Relaxed crystal structures

PdB2O4 (I-42d), relaxed in r2SCAN:
{"group": "I-42d", "cell": {"a": 11.685, "c": 5.709}, "sites": [["Pd", "4a", 0, 0, 0], ["Pd", "8d", 0.4196, 0.25, 0.125], ["B", "8d", 0.9992, 0.25, 0.125], ["B", "16e", 0.1483, 0.6846, 0.4465], ["O", "8d", 0.2487, 0.25, 0.125], ["O", "8d", 0.5893, 0.25, 0.125], ["O", "16e", 0.0698, 0.6625, 0.248], ["O", "16e", 0.0736, 0.1872, 0.2913]]}
